Relaxed surfaces of Fe8Ga2Sn (C2/m)

Miller indices refer to the conventional cell with roughly a = 12.4 Å, b = 4.2 Å, c = 6.4 Å, beta = 118.5°. A slab's termination, or an adsorbate's site, needn't be the most stable one. Unless it was free, the lattice is the bulk crystal's, which may come from another functional.

A (20-1) slab (32 Fe, 8 Ga and 4 Sn atoms, net moment 84.1 μB), relaxed in r2SCAN:
44
Lattice="6.6892 0 0 -2.6074 7.9352 0 0 0 25.081" pbc="T T F"
Sn 4.066 7.921 7.104
Fe 0.73 2.512 7.878
Fe -0.514 6.359 7.907
Ga 2.775 0.953 8.282
Ga 1.544 4.876 8.316
Fe 1.99 7.264 8.653
Fe 3.461 3.331 8.769
Fe 5.354 1.683 8.99
Fe 4.009 5.798 9.013
Fe -0.662 4.172 9.47
Fe 0.725 0.238 9.709
Fe 1.478 2.686 10.025
Fe 0.151 6.636 10.077
Fe 3.52 1.154 10.715
Fe 2.254 5.143 10.754
Fe 4.243 3.588 10.959
Fe 2.888 7.556 10.956
Ga -0.551 1.997 11.395
Ga -1.91 5.994 11.44
Fe 0.09 4.434 11.806
Fe 1.439 0.472 11.996
Sn 2.228 2.963 12.519
Sn 0.934 6.867 12.562
Fe 4.33 1.424 13.085
Fe 3.071 5.397 13.275
Ga 5.072 3.837 13.641
Ga 3.713 7.834 13.686
Fe 0.274 2.275 14.125
Fe -1.082 6.243 14.122
Fe 0.907 4.687 14.327
Fe 2.249 0.741 14.366
Fe 3.01 3.195 15.004
Fe 1.684 7.145 15.056
Fe 5.044 1.657 15.372
Fe 3.823 5.659 15.611
Fe 0.415 0.212 16.091
Fe -0.848 4.033 16.068
Fe -0.299 6.5 16.312
Fe 1.172 2.566 16.428
Ga 2.994 0.943 16.799
Ga 1.617 4.955 16.765
Fe 3.675 3.472 17.174
Fe 2.432 7.318 17.203
Sn 5.785 1.91 17.977

A (20-1) slab (16 Fe, 4 Ga and 2 Sn atoms, net moment 42 μB), relaxed in r2SCAN with the first 8 atoms held:
22
Lattice="4.1763 0 0 2.0881 6.3549 0 0 0 24.5061" pbc="T T F"
Fe 4.176 3.715 10.721
Fe 2.088 5.118 10.964
Ga 2.088 0.092 11.357
Fe 4.176 1.486 11.966
Sn 2.088 3.036 12.541
Fe 4.176 4.586 13.115
Ga 2.088 5.98 13.724
Fe 2.088 0.954 14.117
Sn 2.088 6.292 7.065
Fe 2.088 1.579 7.813
Ga 4.176 2.981 8.291
Fe 2.088 4.224 8.718
Fe 4.176 5.649 8.933
Fe 4.176 0.757 9.666
Fe 2.088 2.222 10.026
Fe 4.176 2.37 14.346
Fe 2.088 3.83 15.028
Fe 4.176 5.383 15.536
Fe 4.176 0.509 16.041
Fe 2.088 1.815 16.339
Ga 4.176 3.124 16.791
Fe 2.088 4.632 17.133

A (51-1) slab (40 Fe, 10 Ga and 5 Sn atoms, net moment 106.8 μB), relaxed in r2SCAN:
55
Lattice="7.5908 0 0 -0.6682 8.8984 0 0 0 23.1309" pbc="T T F"
Sn 1.646 6.17 6.903
Ga 0.412 2.126 7.05
Fe 4.327 5.342 7.325
Fe 0.855 8.695 7.268
Fe 6.091 0.537 7.403
Ga 3.57 1.263 7.372
Fe 2.491 3.604 7.424
Fe 5.317 3.04 7.463
Fe 6.395 6.911 7.504
Fe 3.685 7.766 7.501
Fe -0.245 4.473 7.626
Fe 6.713 2.529 9.321
Fe 2.088 8.115 9.329
Fe 3.812 3.262 9.404
Ga 5.727 4.927 9.388
Fe 0.277 6.348 9.427
Fe 4.929 7.281 9.435
Sn 0.054 0.003 9.467
Fe 2.077 1.646 9.459
Fe 3.052 5.732 9.452
Fe 4.84 0.799 9.571
Ga 1.236 3.984 9.659
Fe 0.456 1.98 11.431
Ga 3.43 7.692 11.432
Fe 3.249 1.14 11.499
Fe 4.371 5.288 11.464
Fe 1.518 5.999 11.5
Sn 5.293 2.768 11.565
Fe -0.254 4.395 11.632
Fe 0.809 8.434 11.631
Fe 6.215 0.247 11.666
Fe 2.539 3.555 11.7
Ga 6.488 6.741 11.699
Ga 1.759 1.551 13.472
Fe 5.746 4.736 13.56
Ga 4.859 0.608 13.743
Fe 6.774 2.273 13.727
Fe 0.918 3.889 13.671
Sn 2.941 5.532 13.664
Fe 4.989 7.153 13.696
Fe 2.05 8.086 13.704
Fe 6.866 8.702 13.679
Fe 3.874 3.006 13.81
Fe 0.239 6.319 13.802
Fe 3.241 1.062 15.505
Fe 6.233 6.667 15.629
Fe 3.523 7.523 15.627
Fe 0.505 1.931 15.707
Fe 5.269 2.495 15.668
Fe 4.496 4.998 15.728
Fe 6.259 0.193 15.806
Ga 7.016 4.272 15.759
Fe 1.472 5.738 15.863
Ga 2.583 3.409 16.081
Sn 0.681 8.263 16.228

A (112) slab (40 Fe, 10 Ga and 5 Sn atoms, net moment 107.9 μB), relaxed in r2SCAN:
55
Lattice="6.5379 0 0 0.2521 10.4824 0 0 0 22.7952" pbc="T T F"
Sn 3.982 6.65 6.756
Fe 2.679 1.16 7.144
Ga 1.017 3.06 7.084
Ga 0.387 10.402 7.064
Fe 5.043 1.915 7.247
Fe 2.157 8.541 7.178
Fe 6.36 7.802 7.314
Fe 3.409 3.889 7.368
Fe 1.461 5.827 7.376
Fe 4.509 9.622 7.351
Fe 5.756 4.726 7.472
Fe 0.438 1.52 9.187
Fe 1.259 4.426 9.247
Fe 4.748 0.615 9.288
Fe 2.824 2.417 9.287
Fe 3.667 5.35 9.268
Fe 1.999 7.264 9.315
Fe 4.358 8.126 9.279
Sn 2.524 10.092 9.282
Ga 5.148 3.291 9.396
Ga 6.19 6.348 9.367
Fe 6.597 9.098 9.372
Fe 3.414 3.987 11.311
Fe 5.64 4.873 11.34
Fe 0.407 0.159 11.397
Sn 0.95 2.957 11.398
Fe 1.494 5.755 11.398
Ga 3.834 6.726 11.39
Fe 6.489 7.776 11.377
Fe 2.202 8.62 11.419
Ga 4.857 9.67 11.405
Fe 2.799 1.041 11.455
Fe 5.024 1.926 11.484
Ga 3.291 2.622 13.4
Fe 2.094 7.298 13.423
Ga 2.501 10.048 13.429
Fe 4.771 0.563 13.527
Fe 0.642 1.487 13.548
Fe 5.614 3.497 13.508
Fe 3.691 5.299 13.507
Sn 6.167 6.304 13.513
Fe 4.333 8.27 13.516
Fe 6.692 9.132 13.48
Fe 1.463 4.394 13.608
Fe 2.682 1.188 15.323
Fe 0.44 0.087 15.419
Fe 5.03 2.024 15.427
Fe 4.182 6.774 15.444
Fe 3.396 3.999 15.548
Fe 2.331 8.594 15.481
Fe 6.534 7.855 15.617
Ga 0.884 2.854 15.711
Fe 5.759 4.754 15.651
Ga 1.766 5.994 15.732
Sn 4.709 9.746 16.039
